Relaxed structures from a DFT study of SiOCH(CH2N(CH3)2)(CH3) adsorbed on Ni/Si-terminated NiSi(010) (axes b < a < c)

They can include metastable forms and reference structures, such as a clean host or a free molecule. Learned potentials proposed many of the starting structures, and made any amorphous part.

A slab (C5H12NNi40OSi41), relaxed in rev-vdW-DF2 with the first 32 atoms held:
100
Lattice="11.2008 0 0 -5.6004 10.3126 0 0 0 25" pbc="T T F"
Ni 1.742 0.04 6
Ni 7.342 0.04 6
Si -0.473 0.931 6
Si 5.128 0.931 6
Ni 1.058 2.618 6
Ni 6.659 2.618 6
Si 3.273 3.509 6
Si 8.873 3.509 6
Ni 1.742 5.196 6
Ni 7.343 5.196 6
Si -0.473 6.087 6
Si 5.128 6.087 6
Ni 1.058 7.774 6
Ni 6.659 7.774 6
Si -2.328 8.666 6
Si 3.273 8.666 6
Si 2.328 1.647 7.682
Si 7.928 1.647 7.682
Ni -1.058 2.538 7.682
Ni 4.542 2.538 7.682
Si 0.473 4.225 7.682
Si 6.073 4.225 7.682
Ni -1.742 5.117 7.682
Ni 3.858 5.117 7.682
Si -3.273 6.803 7.682
Si 2.328 6.803 7.682
Ni -1.058 7.695 7.682
Ni 4.542 7.695 7.682
Si 0.473 9.382 7.682
Si 6.073 9.382 7.682
Ni -1.742 10.273 7.682
Ni 3.858 10.273 7.682
Si -0.463 0.95 9.329
Ni 6.638 2.624 9.332
Si 3.253 3.516 9.33
Si 8.864 3.525 9.332
Ni 1.753 5.213 9.345
Ni 7.358 5.207 9.347
Si 5.148 6.088 9.339
Si 3.241 8.682 9.334
Ni 1.763 0.044 9.367
Ni 7.313 0.054 9.373
Si 5.087 0.913 9.388
Ni 1.064 2.629 9.353
Si -0.47 6.11 9.366
Ni 1.05 7.792 9.411
Ni 6.686 7.779 9.402
Si -2.288 8.679 9.397
Si 5.976 9.416 10.935
Si 7.939 1.697 11.001
Ni 4.511 2.544 10.985
Ni -1.07 2.57 10.982
Si 0.527 4.193 11.03
Si 6.064 4.212 11.002
Ni 3.889 5.099 11.007
Si 2.395 6.795 11.04
Ni 4.513 7.684 10.965
Ni 3.847 10.306 10.989
Si 2.305 1.616 11.076
Ni -1.677 5.104 11.055
Si -3.224 6.766 11.052
Si 0.426 9.41 11.065
Ni -1.078 7.706 11.172
Ni -1.767 10.252 11.192
Ni 7.315 0.159 12.527
Ni 1.143 7.846 12.539
Ni 6.563 7.808 12.511
Ni 1.562 -0.001 12.6
Ni 1.065 2.633 12.604
Ni 6.685 2.697 12.574
Ni 1.841 5.196 12.582
Ni 7.35 5.196 12.557
Si -0.231 6.054 12.571
Si 5.192 1.037 12.68
Si -0.565 1.056 12.74
Si 3.249 3.427 12.712
Si 8.84 3.471 12.716
Si 5.222 5.982 12.668
Si 3.228 8.775 12.715
Si -2.51 8.613 12.781
Si 5.299 9.2 13.836
H 0.018 8.626 14.555
H -2.796 6.361 14.852
H -1.024 6.538 14.912
N -2.069 8.377 14.88
H -0.852 10.109 15.047
C -0.773 9.026 15.21
H -3.333 10.046 15.191
C -1.973 6.948 15.283
H 6.753 7.386 15.319
O 5.623 9.107 15.472
C -3.131 9.083 15.69
C -4.459 8.318 15.909
H -0.518 8.825 16.264
H -1.984 6.873 16.383
H -2.672 9.305 16.67
C 6.507 7.984 17.374
H 5.553 7.453 17.487
H -3.889 7.346 17.767
H -4.734 8.907 17.972

A slab (C5H12NNi40OSi41), relaxed in rev-vdW-DF2 with the first 32 atoms held:
100
Lattice="11.2008 0 0 -5.6004 10.3126 0 0 0 25" pbc="T T F"
Ni 1.742 0.04 6
Ni 7.342 0.04 6
Si -0.473 0.931 6
Si 5.128 0.931 6
Ni 1.058 2.618 6
Ni 6.659 2.618 6
Si 3.273 3.509 6
Si 8.873 3.509 6
Ni 1.742 5.196 6
Ni 7.343 5.196 6
Si -0.473 6.087 6
Si 5.128 6.087 6
Ni 1.058 7.774 6
Ni 6.659 7.774 6
Si -2.328 8.666 6
Si 3.273 8.666 6
Si 2.328 1.647 7.682
Si 7.928 1.647 7.682
Ni -1.058 2.538 7.682
Ni 4.542 2.538 7.682
Si 0.473 4.225 7.682
Si 6.073 4.225 7.682
Ni -1.742 5.117 7.682
Ni 3.858 5.117 7.682
Si -3.273 6.803 7.682
Si 2.328 6.803 7.682
Ni -1.058 7.695 7.682
Ni 4.542 7.695 7.682
Si 0.473 9.382 7.682
Si 6.073 9.382 7.682
Ni -1.742 10.273 7.682
Ni 3.858 10.273 7.682
Ni 1.768 0.047 9.344
Si -0.449 0.947 9.333
Si 8.837 3.506 9.334
Si -0.453 6.112 9.321
Si 5.135 6.087 9.345
Ni 1.057 7.798 9.333
Si 3.261 8.671 9.336
Ni 7.34 0.05 9.372
Si 5.13 0.958 9.37
Ni 1.082 2.627 9.392
Ni 6.634 2.639 9.383
Si 3.311 3.496 9.398
Ni 1.763 5.187 9.359
Ni 7.317 5.206 9.388
Ni 6.663 7.785 9.351
Si -2.302 8.676 9.364
Ni -1.764 5.136 10.942
Si 2.372 1.619 11.039
Si 7.946 1.648 11.037
Ni -1.107 2.537 11.003
Si 0.39 4.256 10.977
Ni 3.887 5.114 11.037
Si -3.237 6.849 11.023
Si 2.35 6.804 10.966
Ni 4.535 7.686 11.001
Si 6.047 9.385 10.991
Ni 3.879 10.28 10.973
Si 6.048 4.239 11.102
Ni -1.034 7.686 11.052
Si 0.554 9.285 11.107
Ni -1.671 10.275 11.05
Ni 4.505 2.571 11.223
Ni 1.714 0.065 12.534
Ni 0.98 2.64 12.452
Ni 6.709 7.882 12.547
Ni 7.456 0.025 12.588
Si 5.367 0.878 12.597
Ni 6.735 2.674 12.598
Ni 1.694 5.201 12.579
Ni 7.368 5.288 12.56
Si -0.43 0.883 12.672
Si 8.853 3.558 12.686
Si -0.466 6.015 12.665
Si 5.234 6.198 12.727
Ni 1.199 7.661 12.693
Si -2.362 8.682 12.688
Si 3.344 8.659 12.738
Si 3.06 3.447 12.834
Si 3.122 6.4 13.826
H 3.926 1.116 14.665
H 2.173 1.399 14.892
H 5.473 2.917 14.889
N 3.378 3.148 14.973
H 1.429 3.96 14.979
C 3.178 1.696 15.227
H 4.935 4.577 15.281
C 4.737 3.513 15.452
O 3.19 6.189 15.474
C 2.266 3.875 15.695
H 0.536 5.962 16.069
H 3.295 1.493 16.305
C 2.563 5.237 16.33
H 1.931 3.225 16.52
H 4.833 3.278 16.525
C 1.263 5.814 16.882
H 3.276 5.092 17.163
H 1.466 6.787 17.349
H 0.819 5.146 17.636

A slab (C5H12NNi40OSi41), relaxed in rev-vdW-DF2 with the first 32 atoms held:
100
Lattice="11.2008 0 0 -5.6004 10.3126 0 0 0 25" pbc="T T F"
Ni 1.742 0.04 6
Ni 7.342 0.04 6
Si -0.473 0.931 6
Si 5.128 0.931 6
Ni 1.058 2.618 6
Ni 6.659 2.618 6
Si 3.273 3.509 6
Si 8.873 3.509 6
Ni 1.742 5.196 6
Ni 7.343 5.196 6
Si -0.473 6.087 6
Si 5.128 6.087 6
Ni 1.058 7.774 6
Ni 6.659 7.774 6
Si -2.328 8.666 6
Si 3.273 8.666 6
Si 2.328 1.647 7.682
Si 7.928 1.647 7.682
Ni -1.058 2.538 7.682
Ni 4.542 2.538 7.682
Si 0.473 4.225 7.682
Si 6.073 4.225 7.682
Ni -1.742 5.117 7.682
Ni 3.858 5.117 7.682
Si -3.273 6.803 7.682
Si 2.328 6.803 7.682
Ni -1.058 7.695 7.682
Ni 4.542 7.695 7.682
Si 0.473 9.382 7.682
Si 6.073 9.382 7.682
Ni -1.742 10.273 7.682
Ni 3.858 10.273 7.682
Ni 1.769 0.058 9.338
Si -0.443 0.965 9.312
Si -0.457 6.103 9.341
Si 5.152 6.086 9.323
Ni 6.662 7.788 9.344
Si -2.315 8.681 9.348
Si 3.239 8.655 9.331
Ni 7.329 0.04 9.395
Si 5.148 0.921 9.355
Ni 1.07 2.639 9.366
Ni 6.647 2.631 9.358
Si 3.27 3.509 9.352
Si 8.864 3.511 9.353
Ni 1.743 5.211 9.369
Ni 7.335 5.198 9.386
Ni 1.054 7.789 9.373
Ni 3.872 10.297 10.908
Si 2.356 1.612 11.034
Si 7.931 1.664 11.037
Ni -1.098 2.536 11.041
Si 0.449 4.208 11.038
Ni -1.725 5.141 11.001
Ni 3.863 5.123 10.971
Si -3.268 6.819 11.02
Ni -1.071 7.696 11.043
Ni 4.54 7.689 10.96
Si 6.034 9.411 10.964
Ni 4.533 2.532 11.053
Si 6.022 4.231 11.064
Si 2.333 6.846 11.086
Ni -1.661 10.267 11.064
Si 0.603 9.187 11.205
Ni 1.684 0.072 12.544
Ni 1.011 2.587 12.548
Ni 7.344 5.261 12.534
Ni 6.627 7.877 12.518
Ni 7.479 0.035 12.574
Si 5.343 0.906 12.6
Ni 6.69 2.688 12.6
Ni 1.76 5.175 12.632
Si -0.303 6.115 12.583
Si -2.468 8.678 12.588
Si 10.727 0.833 12.701
Si 3.132 3.402 12.667
Si 8.813 3.543 12.676
Si 5.23 6.128 12.682
Si 3.557 8.771 12.748
Ni 1.522 7.659 13.114
Si 3.256 6.286 13.915
H -0.523 9.367 14.688
H -1.11 7.693 14.945
N 0.959 7.982 15.288
C -0.433 8.472 15.321
H 1.681 9.959 15.355
H 0.493 5.944 15.462
O 3.377 6.233 15.561
H 2.875 8.728 15.838
C 1.818 9.016 15.904
C 0.985 6.717 16.074
H 1.877 4.12 16.329
H -0.731 8.733 16.355
C 2.349 6.221 16.558
H 0.375 6.858 16.99
H 1.539 9.172 16.964
C 2.214 4.811 17.118
H 2.712 6.894 17.355
H 3.186 4.465 17.492
H 1.489 4.783 17.945

A slab (C5H12NNi40OSi41), relaxed in rev-vdW-DF2 with the first 32 atoms held:
100
Lattice="11.2008 0 0 -5.6004 10.3126 0 0 0 25" pbc="T T F"
Ni 1.742 0.04 6
Ni 7.342 0.04 6
Si -0.473 0.931 6
Si 5.128 0.931 6
Ni 1.058 2.618 6
Ni 6.659 2.618 6
Si 3.273 3.509 6
Si 8.873 3.509 6
Ni 1.742 5.196 6
Ni 7.343 5.196 6
Si -0.473 6.087 6
Si 5.128 6.087 6
Ni 1.058 7.774 6
Ni 6.659 7.774 6
Si -2.328 8.666 6
Si 3.273 8.666 6
Si 2.328 1.647 7.682
Si 7.928 1.647 7.682
Ni -1.058 2.538 7.682
Ni 4.542 2.538 7.682
Si 0.473 4.225 7.682
Si 6.073 4.225 7.682
Ni -1.742 5.117 7.682
Ni 3.858 5.117 7.682
Si -3.273 6.803 7.682
Si 2.328 6.803 7.682
Ni -1.058 7.695 7.682
Ni 4.542 7.695 7.682
Si 0.473 9.382 7.682
Si 6.073 9.382 7.682
Ni -1.742 10.273 7.682
Ni 3.858 10.273 7.682
Si -0.459 0.956 9.338
Ni 6.656 2.631 9.333
Si 3.237 3.511 9.334
Si 5.154 6.098 9.329
Si -2.341 8.681 9.341
Si 3.252 8.67 9.335
Ni 1.743 0.069 9.361
Ni 7.332 0.051 9.356
Si 5.119 0.932 9.35
Ni 1.051 2.639 9.371
Si 8.879 3.521 9.354
Ni 1.735 5.201 9.4
Ni 7.358 5.205 9.357
Si -0.457 6.067 9.361
Ni 1.061 7.783 9.387
Ni 6.666 7.784 9.352
Si 7.91 1.653 11.026
Ni 4.503 2.542 10.965
Si 6.06 4.206 11.005
Ni 3.885 5.138 10.981
Si -3.245 6.787 11.046
Ni -1.054 7.693 10.995
Ni 4.529 7.694 11.001
Si 0.408 9.421 11.026
Si 6.05 9.365 10.977
Ni -1.785 10.29 11.04
Ni 3.865 10.284 10.975
Si 2.26 1.656 11.148
Ni -1.083 2.551 11.055
Ni -1.687 5.1 11.077
Si 2.383 6.841 11.053
Si 0.541 4.11 11.158
Ni 7.261 0.125 12.551
Si -0.441 0.985 12.639
Ni 6.6 2.649 12.571
Si 3.3 3.517 12.641
Ni 7.333 5.204 12.558
Ni 1.827 5.253 12.572
Si -0.303 6.122 12.595
Ni 1.099 7.879 12.551
Si -2.391 8.593 12.645
Ni -3.928 10.273 12.622
Si 5.114 0.934 12.703
Si 8.74 3.454 12.688
Si 5.224 6.006 12.655
Ni 6.629 7.796 12.651
Si 3.218 8.79 12.747
Ni 1.176 2.609 12.929
Si 5.296 9.2 13.881
H 1.696 0.218 15.018
H -0.828 3.825 15.079
H 0.682 4.779 15.081
N 0.953 2.687 15.23
H -0.751 1.475 15.411
H 2.76 3.757 15.447
C 0.176 3.909 15.521
O 5.551 9.49 15.506
H 2.937 1.993 15.575
C 0.934 0.185 15.832
C 2.293 2.843 15.835
C 0.236 1.558 15.891
H 0.078 4.058 16.615
H 2.211 2.923 16.937
H 0.062 1.833 16.952
H -3.513 9.093 16.989
C -3.995 10.07 17.125
H 2.367 0.485 17.438
H -4.746 9.981 17.925

A slab (C5H12NNi40OSi41), relaxed in rev-vdW-DF2 with the first 32 atoms held:
100
Lattice="11.2008 0 0 -5.6004 10.3126 0 0 0 25" pbc="T T F"
Ni 1.742 0.04 6
Ni 7.342 0.04 6
Si -0.473 0.931 6
Si 5.128 0.931 6
Ni 1.058 2.618 6
Ni 6.659 2.618 6
Si 3.273 3.509 6
Si 8.873 3.509 6
Ni 1.742 5.196 6
Ni 7.343 5.196 6
Si -0.473 6.087 6
Si 5.128 6.087 6
Ni 1.058 7.774 6
Ni 6.659 7.774 6
Si -2.328 8.666 6
Si 3.273 8.666 6
Si 2.328 1.647 7.682
Si 7.928 1.647 7.682
Ni -1.058 2.538 7.682
Ni 4.542 2.538 7.682
Si 0.473 4.225 7.682
Si 6.073 4.225 7.682
Ni -1.742 5.117 7.682
Ni 3.858 5.117 7.682
Si -3.273 6.803 7.682
Si 2.328 6.803 7.682
Ni -1.058 7.695 7.682
Ni 4.542 7.695 7.682
Si 0.473 9.382 7.682
Si 6.073 9.382 7.682
Ni -1.742 10.273 7.682
Ni 3.858 10.273 7.682
Si 5.131 0.94 9.335
Ni 1.039 2.622 9.326
Ni 6.658 2.626 9.332
Si 3.261 3.51 9.328
Si 8.852 3.531 9.332
Ni 1.753 5.196 9.346
Si -2.356 8.676 9.335
Ni 7.351 0.049 9.367
Ni 1.72 0.054 9.371
Si 10.693 0.919 9.374
Ni 7.354 5.215 9.366
Si -0.463 6.082 9.355
Si 5.143 6.114 9.358
Ni 1.077 7.788 9.406
Ni 6.661 7.794 9.422
Si 3.306 8.691 9.387
Si 7.908 1.635 11.049
Si 2.33 1.695 11.007
Ni 4.525 2.54 10.985
Ni -1.091 2.551 10.969
Si 0.45 4.224 10.998
Si 6.116 4.157 11.03
Ni 3.922 5.081 11.017
Si 2.425 6.753 10.984
Ni -1.088 7.681 10.955
Si 0.379 9.419 10.985
Ni -1.77 10.302 11.007
Ni -1.707 5.096 11.069
Si -3.194 6.8 11.073
Ni 4.532 7.722 11.142
Si 6.028 9.44 11.059
Ni 3.851 10.275 11.164
Ni 1.032 7.768 12.387
Ni 1.77 5.203 12.501
Si 5.351 6.046 12.521
Ni 6.683 7.855 12.507
Ni 7.231 0.047 12.566
Ni 1.691 0.181 12.568
Ni 6.644 2.601 12.616
Ni 1.095 2.718 12.574
Ni 7.409 5.171 12.571
Si 5.09 0.931 12.712
Si -0.429 1.079 12.679
Si 8.819 3.388 12.715
Si 3.261 3.475 12.702
Si -2.446 8.775 12.711
Si -0.375 5.936 12.805
Si 3.086 8.614 12.751
Si -0.603 8.039 13.884
H 5.464 9.065 14.653
H 3.168 6.28 14.825
H 4.861 6.827 14.948
N 3.458 8.403 14.877
H 1.805 9.719 15.046
H 9.89 0.032 15.091
H 1.332 6.91 15.32
C 3.834 7.023 15.284
C 4.579 9.3 15.264
O -0.16 8.341 15.467
C 2.228 8.877 15.623
C 1.12 7.83 15.892
H 4.816 9.154 16.332
H 3.802 6.936 16.382
H 2.585 9.279 16.587
C 0.991 7.488 17.368
H 0.195 6.745 17.511
H 1.931 7.075 17.764
H 0.735 8.391 17.942
